Relaxed crystal structures

NdCo4B4 (P42/n), relaxed in PBE:
{"group": "P4_2/n", "origin": 2, "cell": {"a": 7.061, "c": 3.792}, "sites": [["Nd", "2a", 0.25, 0.25, 0.25], ["Co", "8g", 0.1073, 0.6346, 0.1434], ["B", "8g", 0.0468, 0.9121, 0.1461]]}

SrIr4B4 (P42/n), relaxed in PBE:
{"group": "P4_2/n", "origin": 2, "cell": {"a": 7.734, "c": 3.971}, "sites": [["Sr", "2a", 0.25, 0.25, 0.25], ["Ir", "8g", 0.0959, 0.6389, 0.1452], ["B", "8g", 0.0296, 0.9082, 0.1441]]}

YIr4B4 (P42/n), relaxed in PBE:
{"group": "P4_2/n", "origin": 2, "cell": {"a": 7.634, "c": 3.98}, "sites": [["Y", "2a", 0.25, 0.25, 0.25], ["Ir", "8g", 0.0897, 0.6407, 0.1374], ["B", "8g", 0.0277, 0.9075, 0.1387]]}

SmIr4B4 (P42/n), relaxed in PBE:
{"group": "P4_2/n", "origin": 2, "cell": {"a": 7.669, "c": 3.981}, "sites": [["Sm", "2a", 0.25, 0.25, 0.25], ["Ir", "8g", 0.0902, 0.6407, 0.1395], ["B", "8g", 0.0285, 0.908, 0.1405]]}

NaIr4B4 (P42/n), relaxed in PBE:
{"group": "P4_2/n", "origin": 2, "cell": {"a": 7.571, "c": 3.989}, "sites": [["Na", "2a", 0.25, 0.25, 0.25], ["Ir", "8g", 0.1, 0.6356, 0.1385], ["B", "8g", 0.0293, 0.907, 0.1379]]}

KIr4B4 (P42/n), relaxed in PBE:
{"group": "P4_2/n", "origin": 2, "cell": {"a": 7.725, "c": 3.95}, "sites": [["K", "2a", 0.25, 0.25, 0.25], ["Ir", "8g", 0.0998, 0.6378, 0.1439], ["B", "8g", 0.0301, 0.9084, 0.1426]]}

PrIr4B4 (P42/n), relaxed in PBE:
{"group": "P4_2/n", "origin": 2, "cell": {"a": 7.716, "c": 3.98}, "sites": [["Pr", "2a", 0.25, 0.25, 0.25], ["Ir", "8g", 0.0908, 0.6408, 0.1419], ["B", "8g", 0.0295, 0.9085, 0.1426]]}
